Relaxed surfaces of TiZr5N6 (P63/mcm)

Miller indices refer to the conventional cell with roughly a = 5.5 Å, c = 10.6 Å. A slab's termination, or an adsorbate's site, needn't be the most stable one. Unless it was free, the lattice is the bulk crystal's, which may come from another functional.

A (11-20) slab (36 N, 6 Ti and 30 Zr atoms), relaxed in r2SCAN:
72
Lattice="9.5223 0 0 0 10.6871 0 0 0 24.1687" pbc="T T F"
Zr 1.598 8.015 7.735
Zr 7.924 8.015 7.735
Zr 4.761 8.015 7.76
N 0 6.597 8.39
N 0 9.433 8.39
N 3.228 6.595 8.47
N 6.295 6.595 8.47
N 3.228 9.435 8.47
N 6.295 9.435 8.47
Zr 1.608 5.414 9.406
Zr 7.914 5.414 9.406
Zr 1.608 10.617 9.406
Zr 7.914 10.617 9.406
Ti 4.761 5.502 9.496
Ti 4.761 10.529 9.496
N 3.22 1.211 10.184
N 6.303 1.211 10.184
N 3.22 4.133 10.184
N 6.303 4.133 10.184
N 0 1.228 10.268
N 0 4.116 10.268
Zr 0 8.015 10.335
Zr 3.171 8.015 10.344
Zr 6.351 8.015 10.344
Zr 1.579 2.672 11.04
Zr 4.761 2.672 10.958
Zr 7.943 2.672 11.04
N 1.543 6.594 11.204
N 4.761 6.618 11.181
N 7.979 6.594 11.204
N 1.543 9.436 11.204
N 4.761 9.413 11.181
N 7.979 9.436 11.204
Ti 0 0 12.084
Zr 3.171 0 12.084
Zr 6.351 0 12.084
Ti 0 5.344 12.084
Zr 3.171 5.344 12.084
Zr 6.351 5.344 12.084
N 1.543 1.251 12.965
N 4.761 1.274 12.987
N 7.979 1.251 12.965
N 1.543 4.093 12.965
N 4.761 4.069 12.987
N 7.979 4.093 12.965
Zr 1.579 8.015 13.129
Zr 7.943 8.015 13.129
Zr 4.761 8.015 13.211
Zr 0 2.672 13.834
Zr 3.171 2.672 13.825
Zr 6.351 2.672 13.825
N 0 6.571 13.901
N 0 9.46 13.901
N 3.22 6.554 13.985
N 6.303 6.554 13.985
N 3.22 9.476 13.985
N 6.303 9.476 13.985
Ti 4.761 0.158 14.673
Ti 4.761 5.185 14.673
Zr 1.608 0.07 14.763
Zr 7.914 0.07 14.763
Zr 1.608 5.274 14.763
Zr 7.914 5.274 14.763
N 3.228 1.252 15.699
N 6.295 1.252 15.699
N 3.228 4.092 15.699
N 6.295 4.092 15.699
N 0 1.254 15.779
N 0 4.09 15.779
Zr 1.598 2.672 16.434
Zr 4.761 2.672 16.408
Zr 7.924 2.672 16.434

A (11-20) slab with H added as an adsorbate (1 H, 36 N, 6 Ti and 30 Zr atoms), relaxed in r2SCAN with the first 48 atoms held:
73
Lattice="9.5223 0 0 0 10.6871 0 0 0 24.1687" pbc="T T F"
Zr 1.598 8.015 6.485
Zr 4.761 8.015 6.51
Zr 7.924 8.015 6.485
N 0 6.597 7.14
N 0 9.433 7.14
N 3.228 6.595 7.22
N 6.295 6.595 7.22
N 3.228 9.435 7.22
N 6.295 9.435 7.22
Zr 1.608 5.414 8.156
Zr 7.914 5.414 8.156
Ti 4.761 5.502 8.246
Ti 4.761 10.529 8.246
Zr 1.608 10.617 8.156
Zr 7.914 10.617 8.156
N 3.22 1.211 8.934
N 6.303 1.211 8.934
N 3.22 4.133 8.934
N 6.303 4.133 8.934
N 0 1.228 9.018
N 0 4.116 9.018
Zr 0 8.015 9.085
Zr 3.171 8.015 9.094
Zr 6.351 8.015 9.094
Zr 4.761 2.672 9.708
Zr 1.579 2.672 9.79
Zr 7.943 2.672 9.79
N 4.761 6.618 9.931
N 4.761 9.413 9.931
N 1.543 6.594 9.954
N 7.979 6.594 9.954
N 1.543 9.436 9.954
N 7.979 9.436 9.954
Ti 0 0 10.834
Zr 3.171 0 10.834
Zr 6.351 0 10.834
Ti 0 5.344 10.834
Zr 3.171 5.344 10.834
Zr 6.351 5.344 10.834
N 1.543 1.251 11.715
N 4.761 1.274 11.737
N 7.979 1.251 11.715
N 1.543 4.093 11.715
N 4.761 4.069 11.737
N 7.979 4.093 11.715
Zr 1.579 8.015 11.879
Zr 7.943 8.015 11.879
Zr 4.761 8.015 11.961
Zr 0.005 2.672 12.579
Zr 3.166 2.672 12.563
Zr 6.355 2.672 12.585
N 0.002 6.566 12.655
N 3.214 6.551 12.736
N 6.306 6.554 12.734
N 0.002 9.465 12.654
N 3.213 9.479 12.736
N 6.305 9.478 12.735
Ti 4.763 0.179 13.434
Ti 4.761 5.164 13.434
Zr 1.608 0.072 13.514
Zr 7.914 0.076 13.516
Zr 1.608 5.272 13.514
Zr 7.914 5.268 13.516
N 6.282 1.244 14.396
N 3.24 4.085 14.45
N 6.282 4.101 14.397
N 3.241 1.257 14.452
N 9.513 1.26 14.539
N 9.514 4.082 14.536
Zr 1.598 2.672 15.177
Zr 4.798 2.671 15.219
Zr 7.877 2.673 15.24
H 6.342 2.683 16.645

A (11-20) slab with H added as an adsorbate (1 H, 36 N, 6 Ti and 30 Zr atoms), relaxed in r2SCAN with the first 48 atoms held:
73
Lattice="9.5223 0 0 0 10.6871 0 0 0 24.1687" pbc="T T F"
Zr 1.598 8.015 6.485
Zr 4.761 8.015 6.51
Zr 7.924 8.015 6.485
N 0 6.597 7.14
N 0 9.433 7.14
N 3.228 6.595 7.22
N 6.295 6.595 7.22
N 3.228 9.435 7.22
N 6.295 9.435 7.22
Zr 1.608 5.414 8.156
Zr 7.914 5.414 8.156
Ti 4.761 5.502 8.246
Ti 4.761 10.529 8.246
Zr 1.608 10.617 8.156
Zr 7.914 10.617 8.156
N 3.22 1.211 8.934
N 6.303 1.211 8.934
N 3.22 4.133 8.934
N 6.303 4.133 8.934
N 0 1.228 9.018
N 0 4.116 9.018
Zr 0 8.015 9.085
Zr 3.171 8.015 9.094
Zr 6.351 8.015 9.094
Zr 4.761 2.672 9.708
Zr 1.579 2.672 9.79
Zr 7.943 2.672 9.79
N 4.761 6.618 9.931
N 4.761 9.413 9.931
N 1.543 6.594 9.954
N 7.979 6.594 9.954
N 1.543 9.436 9.954
N 7.979 9.436 9.954
Ti 0 0 10.834
Zr 3.171 0 10.834
Zr 6.351 0 10.834
Ti 0 5.344 10.834
Zr 3.171 5.344 10.834
Zr 6.351 5.344 10.834
N 1.543 1.251 11.715
N 4.761 1.274 11.737
N 7.979 1.251 11.715
N 1.543 4.093 11.715
N 4.761 4.069 11.737
N 7.979 4.093 11.715
Zr 1.579 8.015 11.879
Zr 7.943 8.015 11.879
Zr 4.761 8.015 11.961
Zr 0 2.672 12.573
Zr 3.156 2.672 12.571
Zr 6.366 2.672 12.571
N 0 6.568 12.652
N 3.219 6.552 12.74
N 6.303 6.552 12.74
N 0 9.462 12.652
N 3.219 9.479 12.74
N 6.303 9.479 12.74
Ti 4.761 0.168 13.43
Ti 4.761 5.175 13.43
Zr 1.613 0.072 13.51
Zr 7.909 0.072 13.51
Zr 1.613 5.271 13.51
Zr 7.909 5.271 13.51
N 3.231 1.263 14.445
N 6.291 1.263 14.445
N 3.232 4.081 14.444
N 6.291 4.081 14.444
N 0 1.261 14.52
N 0 4.083 14.52
Zr 1.584 2.672 15.185
Zr 4.761 2.671 15.22
Zr 7.938 2.672 15.185
H 4.761 2.671 17.168

A (11-20) slab with S added as an adsorbate (36 N, 1 S, 6 Ti and 30 Zr atoms), relaxed in r2SCAN with the first 48 atoms held:
73
Lattice="9.5223 0 0 0 10.6871 0 0 0 24.1687" pbc="T T F"
Zr 1.598 8.015 6.485
Zr 4.761 8.015 6.51
Zr 7.924 8.015 6.485
N 0 6.597 7.14
N 0 9.433 7.14
N 3.228 6.595 7.22
N 6.295 6.595 7.22
N 3.228 9.435 7.22
N 6.295 9.435 7.22
Zr 1.608 5.414 8.156
Zr 7.914 5.414 8.156
Ti 4.761 5.502 8.246
Ti 4.761 10.529 8.246
Zr 1.608 10.617 8.156
Zr 7.914 10.617 8.156
N 3.22 1.211 8.934
N 6.303 1.211 8.934
N 3.22 4.133 8.934
N 6.303 4.133 8.934
N 0 1.228 9.018
N 0 4.116 9.018
Zr 0 8.015 9.085
Zr 3.171 8.015 9.094
Zr 6.351 8.015 9.094
Zr 4.761 2.672 9.708
Zr 1.579 2.672 9.79
Zr 7.943 2.672 9.79
N 4.761 6.618 9.931
N 4.761 9.413 9.931
N 1.543 6.594 9.954
N 7.979 6.594 9.954
N 1.543 9.436 9.954
N 7.979 9.436 9.954
Ti 0 0 10.834
Zr 3.171 0 10.834
Zr 6.351 0 10.834
Ti 0 5.344 10.834
Zr 3.171 5.344 10.834
Zr 6.351 5.344 10.834
N 1.543 1.251 11.715
N 4.761 1.274 11.737
N 7.979 1.251 11.715
N 1.543 4.093 11.715
N 4.761 4.069 11.737
N 7.979 4.093 11.715
Zr 1.579 8.015 11.879
Zr 7.943 8.015 11.879
Zr 4.761 8.015 11.961
Zr 0 2.672 12.56
Zr 3.183 2.672 12.584
Zr 6.34 2.672 12.584
N 0 6.566 12.65
N 0 9.464 12.65
N 3.224 6.547 12.737
N 6.298 6.548 12.737
N 3.224 9.483 12.737
N 6.298 9.483 12.737
Ti 4.761 0.148 13.422
Ti 4.761 5.195 13.422
Zr 1.61 0.096 13.519
Zr 7.913 0.096 13.519
Zr 1.61 5.247 13.519
Zr 7.913 5.247 13.519
N 0 1.281 14.419
N 0 4.063 14.419
N 3.225 1.253 14.456
N 6.297 1.253 14.456
N 3.225 4.09 14.456
N 6.297 4.09 14.456
Zr 4.761 2.672 15.139
Zr 1.509 2.672 15.315
Zr 8.014 2.672 15.315
S 0 2.672 17.3

A (11-20) slab (36 N, 6 Ti and 30 Zr atoms), relaxed in HSE06+D4 with the first 48 atoms held:
72
Lattice="9.5223 0 0 0 10.6871 0 0 0 24.1687" pbc="T T F"
Zr 1.598 8.015 6.485
Zr 4.761 8.015 6.51
Zr 7.924 8.015 6.485
N 0 6.597 7.14
N 0 9.433 7.14
N 3.228 6.595 7.22
N 6.295 6.595 7.22
N 3.228 9.435 7.22
N 6.295 9.435 7.22
Zr 1.608 5.414 8.156
Zr 7.914 5.414 8.156
Ti 4.761 5.502 8.246
Ti 4.761 10.529 8.246
Zr 1.608 10.617 8.156
Zr 7.914 10.617 8.156
N 3.22 1.211 8.934
N 6.303 1.211 8.934
N 3.22 4.133 8.934
N 6.303 4.133 8.934
N 0 1.228 9.018
N 0 4.116 9.018
Zr 0 8.015 9.085
Zr 3.171 8.015 9.094
Zr 6.351 8.015 9.094
Zr 4.761 2.672 9.708
Zr 1.579 2.672 9.79
Zr 7.943 2.672 9.79
N 4.761 6.618 9.931
N 4.761 9.413 9.931
N 1.543 6.594 9.954
N 7.979 6.594 9.954
N 1.543 9.436 9.954
N 7.979 9.436 9.954
Ti 0 0 10.834
Zr 3.171 0 10.834
Zr 6.351 0 10.834
Ti 0 5.344 10.834
Zr 3.171 5.344 10.834
Zr 6.351 5.344 10.834
N 1.543 1.251 11.715
N 4.761 1.274 11.737
N 7.979 1.251 11.715
N 1.543 4.093 11.715
N 4.761 4.069 11.737
N 7.979 4.093 11.715
Zr 1.579 8.015 11.879
Zr 7.943 8.015 11.879
Zr 4.761 8.015 11.961
Zr 3.17 2.672 12.55
Zr 6.352 2.672 12.55
Zr 0 2.672 12.562
N 0 6.569 12.639
N 0 9.462 12.639
N 3.224 6.55 12.728
N 6.298 6.55 12.728
N 3.224 9.481 12.728
N 6.298 9.481 12.728
Ti 4.761 0.166 13.388
Ti 4.761 5.177 13.388
Zr 1.607 0.073 13.482
Zr 7.916 0.073 13.482
Zr 1.607 5.27 13.482
Zr 7.916 5.27 13.482
N 3.231 1.258 14.4
N 6.292 1.258 14.4
N 3.231 4.086 14.4
N 6.292 4.086 14.4
N 0 1.26 14.481
N 0 4.083 14.481
Zr 1.597 2.672 15.128
Zr 4.761 2.672 15.1
Zr 7.926 2.672 15.128

A (11-20) slab with H added as an adsorbate (1 H, 36 N, 6 Ti and 30 Zr atoms), relaxed in HSE06+D4 with the first 48 atoms held:
73
Lattice="9.5223 0 0 0 10.6871 0 0 0 24.1687" pbc="T T F"
Zr 1.598 8.015 6.485
Zr 4.761 8.015 6.51
Zr 7.924 8.015 6.485
N 0 6.597 7.14
N 0 9.433 7.14
N 3.228 6.595 7.22
N 6.295 6.595 7.22
N 3.228 9.435 7.22
N 6.295 9.435 7.22
Zr 1.608 5.414 8.156
Zr 7.914 5.414 8.156
Ti 4.761 5.502 8.246
Ti 4.761 10.529 8.246
Zr 1.608 10.617 8.156
Zr 7.914 10.617 8.156
N 3.22 1.211 8.934
N 6.303 1.211 8.934
N 3.22 4.133 8.934
N 6.303 4.133 8.934
N 0 1.228 9.018
N 0 4.116 9.018
Zr 0 8.015 9.085
Zr 3.171 8.015 9.094
Zr 6.351 8.015 9.094
Zr 4.761 2.672 9.708
Zr 1.579 2.672 9.79
Zr 7.943 2.672 9.79
N 4.761 6.618 9.931
N 4.761 9.413 9.931
N 1.543 6.594 9.954
N 7.979 6.594 9.954
N 1.543 9.436 9.954
N 7.979 9.436 9.954
Ti 0 0 10.834
Zr 3.171 0 10.834
Zr 6.351 0 10.834
Ti 0 5.344 10.834
Zr 3.171 5.344 10.834
Zr 6.351 5.344 10.834
N 1.543 1.251 11.715
N 4.761 1.274 11.737
N 7.979 1.251 11.715
N 1.543 4.093 11.715
N 4.761 4.069 11.737
N 7.979 4.093 11.715
Zr 1.579 8.015 11.879
Zr 7.943 8.015 11.879
Zr 4.761 8.015 11.961
Zr 3.167 2.672 12.535
Zr 0.002 2.672 12.554
Zr 6.358 2.672 12.553
N 0.002 6.563 12.64
N 0.002 9.468 12.64
N 3.22 6.544 12.722
N 6.301 6.546 12.718
N 3.22 9.487 12.722
N 6.301 9.484 12.718
Ti 4.769 0.198 13.411
Ti 4.769 5.146 13.411
Zr 1.606 0.077 13.48
Zr 7.912 0.083 13.492
Zr 1.606 5.266 13.48
Zr 7.912 5.26 13.492
N 6.275 1.247 14.348
N 6.275 4.097 14.348
N 3.244 1.268 14.394
N 3.244 4.076 14.394
N 9.516 1.27 14.482
N 9.516 4.073 14.482
Zr 1.596 2.672 15.116
Zr 4.807 2.672 15.167
Zr 7.866 2.672 15.188
H 6.339 2.672 16.598

A (11-20) slab with S added as an adsorbate (36 N, 1 S, 6 Ti and 30 Zr atoms), relaxed in HSE06+D4 with the first 48 atoms held:
73
Lattice="9.5223 0 0 0 10.6871 0 0 0 24.1687" pbc="T T F"
Zr 1.598 8.015 6.485
Zr 4.761 8.015 6.51
Zr 7.924 8.015 6.485
N 0 6.597 7.14
N 0 9.433 7.14
N 3.228 6.595 7.22
N 6.295 6.595 7.22
N 3.228 9.435 7.22
N 6.295 9.435 7.22
Zr 1.608 5.414 8.156
Zr 7.914 5.414 8.156
Ti 4.761 5.502 8.246
Ti 4.761 10.529 8.246
Zr 1.608 10.617 8.156
Zr 7.914 10.617 8.156
N 3.22 1.211 8.934
N 6.303 1.211 8.934
N 3.22 4.133 8.934
N 6.303 4.133 8.934
N 0 1.228 9.018
N 0 4.116 9.018
Zr 0 8.015 9.085
Zr 3.171 8.015 9.094
Zr 6.351 8.015 9.094
Zr 4.761 2.672 9.708
Zr 1.579 2.672 9.79
Zr 7.943 2.672 9.79
N 4.761 6.618 9.931
N 4.761 9.413 9.931
N 1.543 6.594 9.954
N 7.979 6.594 9.954
N 1.543 9.436 9.954
N 7.979 9.436 9.954
Ti 0 0 10.834
Zr 3.171 0 10.834
Zr 6.351 0 10.834
Ti 0 5.344 10.834
Zr 3.171 5.344 10.834
Zr 6.351 5.344 10.834
N 1.543 1.251 11.715
N 4.761 1.274 11.737
N 7.979 1.251 11.715
N 1.543 4.093 11.715
N 4.761 4.069 11.737
N 7.979 4.093 11.715
Zr 1.579 8.015 11.879
Zr 7.943 8.015 11.879
Zr 4.761 8.015 11.961
Zr 0 2.672 12.531
Zr 3.181 2.672 12.555
Zr 6.341 2.672 12.555
N 0 6.557 12.631
N 0 9.474 12.631
N 3.228 6.539 12.721
N 6.295 6.539 12.721
N 3.228 9.491 12.721
N 6.295 9.491 12.721
Ti 4.761 0.163 13.388
Ti 4.761 5.181 13.388
Zr 1.608 0.108 13.499
Zr 7.914 0.108 13.499
Zr 1.608 5.235 13.499
Zr 7.914 5.236 13.499
N 0 1.289 14.369
N 3.234 1.261 14.401
N 6.289 1.261 14.401
N 0 4.055 14.369
N 3.234 4.083 14.401
N 6.289 4.083 14.401
Zr 4.761 2.672 15.084
Zr 1.501 2.672 15.262
Zr 8.022 2.672 15.262
S 0 2.672 17.241
